Relaxed point defects in Sn2Si14Ge3 (C2221)

Each is one defect in a periodic cell, named by the atoms that it adds and removes. Nearby atoms may have rearranged, and its site needn't be the most stable one. Unless it was free, the lattice is the bulk crystal's, which may come from another functional.

One interstitial Ge atom (Ge25Si112Sn16, charge +1, atomic moments summing to 0.5 μB), loosely relaxed in r2SCAN+rVV10:
153
Lattice="-11.0412 0 0 -5.5206 0 -11.0085 -2.7603 -27.5044 0" pbc="T T T"
Si -17.927 -23.286 -10.973
Si -12.401 -23.272 -10.982
Ge -12.432 -17.869 -11.006
Si -12.391 -6.915 -11.002
Si -6.866 -6.911 -11.001
Sn -6.481 -1.381 -10.66
Sn -12.03 -1.331 -10.647
Si -13.867 -24.577 -9.693
Si -8.311 -24.635 -9.657
Si -8.266 -2.919 -9.669
Si -16.603 -21.872 -9.641
Si -11.06 -21.886 -9.642
Si -13.824 -19.26 -9.639
Si -8.308 -19.248 -9.642
Si -16.574 -16.463 -9.641
Si -11.057 -16.46 -9.64
Ge -8.286 -13.75 -9.64
Ge -13.807 -13.75 -9.64
Si -16.558 -11.023 -9.639
Si -11.037 -11.022 -9.641
Si -13.791 -8.241 -9.641
Si -8.266 -8.241 -9.642
Si -11.023 -5.531 -9.641
Si -5.503 -5.515 -9.64
Si -13.756 -2.894 -9.648
Sn -15.485 -1.347 -8.639
Sn -9.992 -1.345 -8.619
Ge -10.365 -27.043 -8.48
Si -15.255 -23.265 -8.319
Si -9.724 -23.3 -8.317
Si -12.458 -20.599 -8.251
Si -6.954 -20.586 -8.251
Ge -15.207 -17.867 -8.267
Ge -9.689 -17.86 -8.266
Si -12.436 -15.146 -8.258
Si -6.912 -15.147 -8.26
Si -15.186 -12.358 -8.263
Si -9.664 -12.357 -8.263
Ge -12.421 -9.638 -8.258
Ge -6.897 -9.635 -8.256
Si -15.179 -6.904 -8.277
Si -9.66 -6.914 -8.277
Si -12.427 -4.221 -8.226
Si -6.924 -4.22 -8.225
Sn -7.272 -26.168 -7.877
Sn -13.02 -26.084 -7.845
Si -16.6 -24.58 -6.886
Si -11.096 -24.63 -6.913
Si -13.823 -21.987 -6.894
Si -8.318 -21.981 -6.896
Si -11.064 -19.26 -6.89
Si -5.543 -19.265 -6.89
Si -13.814 -16.482 -6.886
Si -8.292 -16.479 -6.888
Ge -11.045 -13.752 -6.886
Ge -5.525 -13.753 -6.886
Si -13.798 -11.039 -6.888
Si -8.275 -11.036 -6.887
Si -11.029 -8.247 -6.891
Si -5.506 -8.238 -6.888
Si -13.778 -5.608 -6.888
Si -8.264 -5.616 -6.89
Si -11.011 -2.896 -6.874
Si -5.499 -2.888 -6.901
Sn -9.32 -26.197 -5.856
Sn -14.961 -26.178 -5.788
Si -4.088 -4.222 -5.558
Si -12.418 -23.285 -5.461
Si -6.904 -23.264 -5.472
Si -15.187 -20.6 -5.528
Si -9.674 -20.596 -5.529
Ge -12.431 -17.87 -5.504
Ge -6.909 -17.868 -5.505
Si -15.186 -15.148 -5.512
Si -9.665 -15.148 -5.512
Si -12.417 -12.356 -5.507
Si -6.896 -12.357 -5.507
Ge -9.646 -9.637 -5.515
Ge -4.126 -9.637 -5.517
Si -12.391 -6.914 -5.503
Si -6.87 -6.908 -5.496
Si -9.598 -4.231 -5.543
Sn -12.042 -1.365 -5.125
Sn -6.492 -1.375 -5.115
Si -13.831 -24.61 -4.129
Si -8.317 -24.583 -4.133
Si -11.071 -21.882 -4.135
Si -5.546 -21.883 -4.131
Si -13.825 -19.26 -4.137
Si -8.304 -19.259 -4.142
Si -11.053 -16.465 -4.136
Si -5.533 -16.465 -4.135
Ge -13.801 -13.752 -4.137
Ge -8.282 -13.752 -4.136
Si -11.035 -11.023 -4.135
Si -5.514 -11.023 -4.136
Si -13.79 -8.241 -4.139
Si -8.268 -8.24 -4.136
Si -11.025 -5.53 -4.139
Si -5.506 -5.516 -4.136
Si -8.259 -2.899 -4.133
Si -2.742 -2.907 -4.135
Sn -9.991 -1.332 -3.145
Sn -4.461 -1.348 -3.119
Si -9.734 -23.271 -2.792
Si -4.203 -23.28 -2.798
Ge -9.684 -17.87 -2.765
Ge -4.164 -17.869 -2.763
Si -12.431 -15.147 -2.755
Si -6.912 -15.149 -2.754
Si -9.661 -12.358 -2.76
Si -4.14 -12.358 -2.761
Ge -12.419 -9.636 -2.754
Ge -6.898 -9.638 -2.754
Si -9.662 -6.911 -2.771
Si -4.144 -6.912 -2.777
Si -12.469 -20.595 -2.742
Si -6.942 -20.588 -2.747
Si -12.445 -4.24 -2.725
Si -6.922 -4.222 -2.713
Sn -12.793 -26.166 -2.404
Sn -7.296 -26.163 -2.404
Si -11.071 -24.615 -1.387
Si -5.557 -24.612 -1.395
Si -13.826 -21.986 -1.379
Si -8.302 -21.974 -1.386
Si -11.064 -19.26 -1.386
Si -5.541 -19.261 -1.382
Si -8.294 -16.482 -1.384
Si -2.773 -16.478 -1.385
Ge -11.045 -13.75 -1.384
Ge -5.525 -13.75 -1.386
Si -8.276 -11.037 -1.383
Si -2.755 -11.037 -1.385
Si -11.029 -8.245 -1.385
Si -5.509 -8.245 -1.386
Si -8.262 -5.618 -1.383
Si -2.743 -5.625 -1.385
Si -11.001 -2.916 -1.42
Si -5.504 -2.888 -1.383
Sn -9.32 -26.174 -0.424
Sn -3.807 -26.18 -0.424
Si -4.099 -4.24 -0.064
Si -9.67 -20.594 -0.023
Si -4.143 -20.593 -0.021
Ge -12.432 -17.864 -0.001
Si -9.666 -15.147 -0.01
Si -4.147 -15.146 -0.009
Si -6.897 -12.358 -0.003
Si -1.377 -12.357 -0.003
Ge -9.647 -9.638 -0.01
Ge -4.125 -9.636 -0.012
Si -9.597 -4.222 -0.046

One interstitial Ge atom (Ge25Si112Sn16, charge -1, atomic moments summing to 0.4 μB), loosely relaxed in r2SCAN+rVV10:
153
Lattice="-11.0412 0 0 -5.5206 0 -11.0085 -2.7603 -27.5044 0" pbc="T T T"
Si -17.889 -23.342 -10.976
Si -12.391 -23.331 -10.971
Ge -17.943 -17.894 -10.993
Ge -12.418 -17.894 -10.996
Si -15.18 -15.161 -10.997
Si -9.663 -15.16 -11.001
Si -12.424 -12.356 -10.992
Si -6.899 -12.358 -10.993
Ge -15.193 -9.62 -10.997
Ge -9.653 -9.625 -10.997
Si -12.406 -6.907 -10.993
Si -6.905 -6.858 -10.977
Si -9.707 -4.105 -10.926
Sn -6.521 -1.386 -10.64
Ge -11.182 -1.714 -9.999
Si -13.621 -2.796 -9.757
Si -13.813 -24.665 -9.645
Si -8.277 -24.651 -9.631
Si -16.566 -21.924 -9.637
Si -11.047 -21.93 -9.629
Si -13.805 -19.292 -9.629
Si -8.288 -19.296 -9.627
Si -16.567 -16.484 -9.624
Si -11.046 -16.484 -9.624
Ge -13.805 -13.755 -9.615
Ge -8.283 -13.759 -9.622
Si -16.566 -11.02 -9.614
Si -11.04 -11.021 -9.62
Si -13.796 -8.236 -9.624
Si -8.275 -8.223 -9.619
Si -11.044 -5.552 -9.611
Si -5.482 -5.513 -9.629
Si -8.295 -2.818 -9.498
Sn -15.448 -1.369 -8.667
Si -15.222 -23.325 -8.308
Si -9.708 -23.332 -8.293
Ge -15.19 -17.894 -8.258
Ge -9.67 -17.895 -8.256
Si -15.166 -6.893 -8.259
Si -12.415 -4.188 -8.263
Si -12.441 -20.631 -8.239
Si -6.922 -20.635 -8.239
Si -12.427 -15.161 -8.242
Si -6.907 -15.162 -8.243
Si -15.186 -12.353 -8.239
Si -9.664 -12.36 -8.247
Ge -12.423 -9.63 -8.239
Ge -6.901 -9.619 -8.235
Si -9.66 -6.905 -8.244
Si -6.886 -4.231 -8.217
Sn -12.782 -26.27 -7.959
Sn -7.264 -26.201 -7.874
Sn -8.889 -1.318 -7.481
Si -10.942 -2.831 -7.001
Si -11.087 -24.66 -6.9
Si -16.565 -24.639 -6.884
Si -13.805 -22.024 -6.883
Si -8.288 -22.028 -6.879
Si -11.043 -19.295 -6.875
Si -5.524 -19.295 -6.879
Si -13.805 -16.501 -6.872
Si -8.286 -16.5 -6.872
Ge -11.047 -13.756 -6.867
Ge -5.526 -13.759 -6.868
Si -13.804 -11.02 -6.859
Si -8.28 -11.032 -6.87
Si -11.033 -8.24 -6.863
Si -5.512 -8.213 -6.868
Si -13.763 -5.582 -6.88
Si -8.272 -5.583 -6.865
Si -5.448 -2.904 -6.893
Sn -14.781 -26.169 -5.934
Sn -9.293 -26.172 -5.887
Si -12.379 -23.312 -5.463
Si -6.863 -23.317 -5.457
Si -15.167 -20.631 -5.519
Si -9.646 -20.634 -5.514
Ge -12.415 -17.894 -5.492
Ge -6.896 -17.895 -5.494
Si -15.182 -15.162 -5.498
Si -9.662 -15.158 -5.498
Si -12.424 -12.355 -5.487
Si -6.898 -12.357 -5.49
Ge -9.656 -9.64 -5.491
Ge -4.137 -9.608 -5.482
Si -12.397 -6.901 -5.482
Si -6.893 -6.897 -5.474
Si -9.668 -4.208 -5.548
Si -4.088 -4.242 -5.526
Sn -12.193 -1.375 -5.33
Sn -6.477 -1.355 -5.133
Si -8.291 -2.859 -4.163
Si -13.807 -24.631 -4.137
Si -8.281 -24.643 -4.123
Si -11.043 -21.921 -4.117
Si -5.525 -21.915 -4.125
Si -13.804 -19.291 -4.125
Si -8.286 -19.289 -4.125
Si -11.043 -16.483 -4.12
Si -5.525 -16.484 -4.121
Ge -13.804 -13.76 -4.117
Ge -8.284 -13.755 -4.119
Si -11.049 -11.02 -4.109
Si -5.519 -11.02 -4.115
Si -13.804 -8.199 -4.098
Si -8.279 -8.241 -4.114
Si -11.032 -5.536 -4.109
Si -5.529 -5.509 -4.116
Si -2.743 -2.928 -4.121
Sn -10.159 -1.319 -3.33
Sn -4.434 -1.356 -3.103
Si -9.704 -23.33 -2.786
Si -4.182 -23.315 -2.797
Ge -9.67 -17.893 -2.75
Ge -4.151 -17.895 -2.752
Si -12.439 -20.627 -2.731
Si -6.922 -20.626 -2.734
Si -12.425 -15.161 -2.739
Si -6.907 -15.159 -2.741
Si -9.666 -12.357 -2.74
Si -4.142 -12.359 -2.742
Ge -12.432 -9.619 -2.732
Ge -6.902 -9.633 -2.734
Si -9.667 -6.909 -2.75
Si -4.159 -6.857 -2.72
Si -12.435 -4.222 -2.7
Si -6.948 -4.19 -2.713
Sn -12.794 -26.176 -2.391
Sn -7.256 -26.193 -2.369
Si -5.51 -24.649 -1.373
Si -13.793 -22.031 -1.376
Si -8.283 -22.024 -1.379
Si -11.045 -19.29 -1.368
Si -5.522 -19.295 -1.37
Si -8.283 -16.498 -1.368
Si -2.765 -16.499 -1.369
Ge -11.042 -13.759 -1.363
Ge -5.526 -13.756 -1.367
Si -8.289 -11.025 -1.36
Si -2.761 -11.031 -1.362
Si -11.059 -8.211 -1.361
Si -5.517 -8.233 -1.364
Si -8.274 -5.598 -1.372
Si -10.996 -2.865 -1.429
Si -10.988 -24.698 -1.347
Si -2.801 -5.501 -1.316
Si -5.603 -2.763 -1.345
Sn -7.848 -1.312 -0.975
Sn -3.763 -26.206 -0.381
Sn -9.232 -26.339 -0.337
Si -9.645 -20.632 -0.014
Si -4.124 -20.642 -0.014
Si -9.59 -4.185 -0.035

One interstitial Si atom (Ge24Si113Sn16, charge -2), relaxed in r2SCAN+rVV10:
153
Lattice="-11.0412 0 0 -5.5206 0 -11.0085 -2.7603 -27.5044 0" pbc="T T T"
Si -12.429 -12.362 -10.98
Si -6.912 -12.351 -10.99
Ge -15.197 -9.643 -10.97
Ge -9.669 -9.623 -10.972
Si -9.663 -4.264 -10.97
Si -15.172 -4.209 -10.972
Si -12.442 -6.911 -10.926
Si -6.903 -6.905 -10.927
Sn -12.031 -1.313 -10.488
Sn -6.659 -1.578 -10.412
Si -13.745 -24.639 -9.716
Si -16.508 -21.9 -9.682
Si -11.041 -21.882 -9.68
Si -8.276 -19.278 -9.679
Si -13.798 -19.242 -9.675
Si -16.578 -16.45 -9.67
Si -8.222 -24.56 -9.644
Si -11.043 -16.47 -9.646
Ge -13.818 -13.755 -9.62
Ge -8.299 -13.745 -9.629
Si -16.587 -11.02 -9.597
Si -11.059 -11.015 -9.604
Si -13.833 -8.249 -9.578
Si -8.305 -8.229 -9.572
Si -11.086 -5.527 -9.56
Si -5.539 -5.526 -9.551
Si -13.823 -2.868 -9.567
Si -8.386 -3.11 -9.398
Sn -11.942 -26.25 -8.795
Sn -4.538 -1.347 -8.549
Sn -10.042 -1.402 -8.41
Si -15.189 -23.344 -8.34
Si -9.663 -23.248 -8.327
Si -12.433 -20.583 -8.294
Si -6.884 -20.599 -8.302
Ge -9.657 -17.882 -8.292
Ge -15.185 -17.835 -8.318
Si -12.427 -15.151 -8.258
Si -6.914 -15.143 -8.267
Si -15.199 -12.358 -8.24
Si -9.677 -12.351 -8.242
Ge -12.443 -9.634 -8.21
Ge -6.925 -9.628 -8.204
Si -15.218 -6.917 -8.205
Si -9.699 -6.901 -8.198
Si -6.955 -4.327 -8.058
Si -12.484 -4.205 -8.142
Sn -7.262 -26.143 -7.865
Si -11.018 -24.655 -6.989
Si -13.798 -21.983 -6.961
Si -5.514 -19.226 -6.955
Si -8.247 -21.964 -6.924
Si -11.039 -19.267 -6.912
Si -13.808 -16.478 -6.896
Si -8.29 -16.478 -6.902
Ge -5.54 -13.752 -6.872
Ge -11.058 -13.747 -6.875
Si -13.823 -11.036 -6.851
Si -16.481 -24.657 -6.845
Si -8.303 -11.031 -6.849
Si -11.068 -8.237 -6.827
Si -5.549 -8.238 -6.813
Si -13.836 -5.602 -6.82
Si -5.561 -2.899 -6.795
Si -8.313 -5.663 -6.737
Si -11.137 -2.913 -6.693
Sn -14.514 -26.218 -6.239
Sn -9.294 -26.146 -5.872
Si -12.407 -23.323 -5.573
Si -15.154 -20.552 -5.625
Si -9.635 -20.603 -5.559
Si -6.851 -23.28 -5.52
Ge -12.412 -17.869 -5.527
Ge -6.895 -17.865 -5.538
Si -15.186 -15.148 -5.512
Si -9.665 -15.145 -5.518
Si -12.432 -12.354 -5.485
Si -6.911 -12.352 -5.485
Ge -9.673 -9.63 -5.466
Ge -4.15 -9.637 -5.469
Si -4.14 -4.221 -5.464
Si -12.431 -6.897 -5.436
Si -6.909 -6.941 -5.376
Si -9.657 -4.232 -5.439
Sn -6.608 -1.33 -5.075
Sn -12.226 -1.249 -5.053
Si -13.896 -24.614 -4.298
Si -5.536 -21.797 -4.259
Si -11.048 -21.927 -4.213
Si -13.805 -19.262 -4.175
Si -8.296 -19.241 -4.17
Si -8.239 -24.597 -4.147
Si -11.052 -16.457 -4.146
Si -5.53 -16.469 -4.147
Ge -13.82 -13.747 -4.121
Ge -8.297 -13.749 -4.125
Si -11.065 -11.015 -4.1
Si -5.543 -11.02 -4.094
Si -13.832 -8.229 -4.083
Si -8.31 -8.261 -4.041
Si -11.075 -5.528 -4.043
Si -5.56 -5.504 -4.045
Si -8.347 -2.867 -4.026
Si -2.816 -2.908 -4.034
Sn -10.148 -1.332 -3.066
Sn -4.573 -1.342 -3.078
Si -4.163 -23.155 -2.976
Si -9.694 -23.285 -2.85
Si -12.424 -20.604 -2.807
Si -6.922 -20.57 -2.804
Ge -9.672 -17.855 -2.784
Ge -4.148 -17.875 -2.789
Si -12.434 -15.143 -2.757
Si -6.909 -15.145 -2.761
Si -9.677 -12.351 -2.742
Si -4.155 -12.351 -2.735
Ge -6.924 -9.65 -2.684
Ge -12.445 -9.623 -2.71
Si -9.7 -6.907 -2.689
Si -4.186 -6.904 -2.707
Si -12.499 -4.23 -2.635
Si -6.963 -4.182 -2.619
Sn -12.802 -26.101 -2.521
Sn -7.178 -26.145 -2.355
Si -5.508 -24.353 -1.535
Si -8.313 -21.931 -1.453
Si -11.047 -24.616 -1.441
Si -13.786 -21.983 -1.448
Si -11.054 -19.254 -1.423
Si -5.525 -19.267 -1.415
Si -8.288 -16.472 -1.394
Si -2.778 -16.476 -1.397
Ge -11.058 -13.743 -1.376
Ge -5.537 -13.749 -1.37
Si -8.303 -11.049 -1.333
Si -2.78 -11.026 -1.346
Si -11.066 -8.241 -1.313
Si -5.551 -8.235 -1.319
Si -8.306 -5.598 -1.302
Si -2.791 -5.626 -1.305
Si -11.108 -2.898 -1.278
Si -5.533 -2.865 -1.263
Sn -9.302 -26.174 -0.451
Sn -3.719 -25.841 -0.546
Si -5.657 -27.375 -0.056
Si -9.646 -20.562 -0.063
Si -4.118 -20.61 -0.071
Si -12.353 -23.26 -0.009
Si -6.905 -23.201 -0.049
Ge -12.427 -17.866 -0.033
Ge -6.889 -17.86 -0.029
Si -9.666 -15.136 -0.019
Si -4.147 -15.145 -0.009

One interstitial Si atom (Ge24Si113Sn16, charge -1, atomic moments summing to 0.4 μB), loosely relaxed in r2SCAN+rVV10:
153
Lattice="-11.0412 0 0 -5.5206 0 -11.0085 -2.7603 -27.5044 0" pbc="T T T"
Si -17.86 -23.241 -10.997
Si -12.427 -12.364 -10.992
Si -6.912 -12.352 -11
Ge -15.201 -9.653 -10.989
Ge -9.674 -9.626 -10.995
Si -12.456 -6.923 -10.963
Si -6.91 -6.913 -10.964
Si -9.682 -4.291 -11.005
Si -11.324 -27.23 -10.801
Sn -6.748 -1.526 -10.579
Sn -12.069 -1.331 -10.554
Si -13.775 -24.605 -9.701
Si -16.511 -21.865 -9.667
Si -11.031 -21.869 -9.658
Si -8.268 -19.264 -9.659
Si -13.785 -19.235 -9.655
Si -16.567 -16.444 -9.661
Si -8.191 -24.501 -9.581
Si -11.035 -16.463 -9.64
Ge -13.811 -13.753 -9.623
Ge -8.293 -13.746 -9.632
Si -16.587 -11.026 -9.611
Si -11.056 -11.021 -9.621
Si -13.834 -8.262 -9.604
Si -8.309 -8.232 -9.6
Si -11.108 -5.543 -9.593
Si -5.541 -5.543 -9.587
Si -13.861 -2.86 -9.595
Si -8.338 -3.143 -9.486
Sn -4.626 -1.333 -8.66
Sn -10.056 -1.512 -8.525
Sn -12.408 -26.245 -8.279
Si -15.194 -23.3 -8.332
Si -9.666 -23.226 -8.295
Si -12.426 -20.582 -8.269
Si -6.885 -20.586 -8.274
Ge -9.655 -17.874 -8.28
Ge -15.176 -17.829 -8.305
Si -12.422 -15.147 -8.257
Si -6.908 -15.142 -8.265
Si -9.675 -12.354 -8.254
Si -15.199 -12.361 -8.249
Ge -12.442 -9.643 -8.232
Ge -6.932 -9.634 -8.227
Si -15.222 -6.933 -8.238
Si -9.71 -6.909 -8.229
Si -12.516 -4.22 -8.182
Si -6.947 -4.341 -8.09
Sn -7.249 -26.163 -7.876
Si -16.489 -24.652 -6.886
Si -10.985 -24.613 -6.916
Si -13.785 -21.984 -6.924
Si -8.24 -21.958 -6.889
Si -11.027 -19.263 -6.895
Si -5.502 -19.219 -6.937
Si -13.798 -16.473 -6.888
Si -8.282 -16.475 -6.896
Ge -5.533 -13.754 -6.875
Ge -11.05 -13.748 -6.879
Si -13.819 -11.042 -6.869
Si -8.302 -11.036 -6.864
Si -11.069 -8.248 -6.852
Si -13.845 -5.619 -6.851
Si -5.56 -2.89 -6.853
Si -5.549 -8.251 -6.842
Si -8.316 -5.674 -6.776
Si -11.125 -2.957 -6.748
Sn -14.589 -26.181 -6.105
Sn -9.25 -26.14 -5.86
Si -15.141 -20.545 -5.603
Si -12.373 -23.298 -5.511
Si -6.827 -23.291 -5.501
Si -9.62 -20.587 -5.531
Ge -12.401 -17.862 -5.517
Ge -6.885 -17.858 -5.526
Si -15.178 -15.144 -5.51
Si -9.658 -15.142 -5.517
Si -12.429 -12.356 -5.496
Si -6.908 -12.355 -5.496
Ge -9.673 -9.636 -5.486
Ge -4.15 -9.646 -5.492
Si -12.435 -6.91 -5.468
Si -9.651 -4.25 -5.467
Si -4.138 -4.213 -5.516
Si -6.908 -6.948 -5.413
Sn -12.145 -1.283 -5.103
Sn -6.59 -1.331 -5.108
Si -13.821 -24.619 -4.21
Si -11.02 -21.903 -4.168
Si -5.515 -21.804 -4.241
Si -13.788 -19.255 -4.159
Si -8.197 -24.617 -4.106
Si -8.276 -19.233 -4.148
Si -11.042 -16.451 -4.14
Si -5.519 -16.463 -4.139
Ge -13.809 -13.747 -4.124
Ge -8.287 -13.75 -4.129
Si -11.06 -11.022 -4.114
Si -5.539 -11.025 -4.11
Si -8.308 -8.265 -4.068
Si -13.832 -8.24 -4.109
Si -11.076 -5.545 -4.079
Si -5.557 -5.506 -4.09
Si -8.331 -2.872 -4.069
Si -2.804 -2.89 -4.093
Sn -10.107 -1.329 -3.088
Sn -4.557 -1.347 -3.099
Si -4.145 -23.158 -2.95
Si -9.675 -23.296 -2.826
Si -12.41 -20.588 -2.775
Si -6.91 -20.579 -2.783
Ge -4.14 -17.871 -2.78
Ge -9.662 -17.846 -2.776
Si -12.429 -15.143 -2.755
Si -6.902 -15.144 -2.757
Si -9.674 -12.357 -2.752
Si -4.152 -12.354 -2.746
Ge -6.928 -9.659 -2.708
Ge -12.446 -9.631 -2.732
Si -9.705 -6.919 -2.717
Si -4.191 -6.912 -2.746
Si -12.506 -4.239 -2.692
Si -6.965 -4.197 -2.66
Sn -12.843 -26.134 -2.39
Sn -7.146 -26.171 -2.294
Si -5.473 -24.365 -1.501
Si -11.049 -24.615 -1.415
Si -13.778 -21.967 -1.423
Si -8.295 -21.943 -1.419
Si -5.515 -19.261 -1.402
Si -11.037 -19.24 -1.403
Si -8.279 -16.469 -1.386
Si -2.769 -16.475 -1.39
Ge -11.054 -13.743 -1.378
Ge -5.529 -13.749 -1.373
Si -2.779 -11.029 -1.362
Si -5.555 -8.241 -1.35
Si -8.302 -11.054 -1.349
Si -11.066 -8.253 -1.338
Si -8.318 -5.6 -1.337
Si -2.798 -5.634 -1.348
Si -11.113 -2.907 -1.347
Si -5.535 -2.884 -1.308
Sn -9.298 -26.166 -0.433
Sn -3.758 -25.828 -0.384
Si -6.875 -23.215 -0.017
Si -9.627 -20.552 -0.046
Si -4.11 -20.595 -0.049
Ge -12.417 -17.857 -0.019
Ge -6.88 -17.856 -0.016
Si -9.659 -15.133 -0.017
Si -4.141 -15.143 -0.008
Si -9.669 -4.211 0
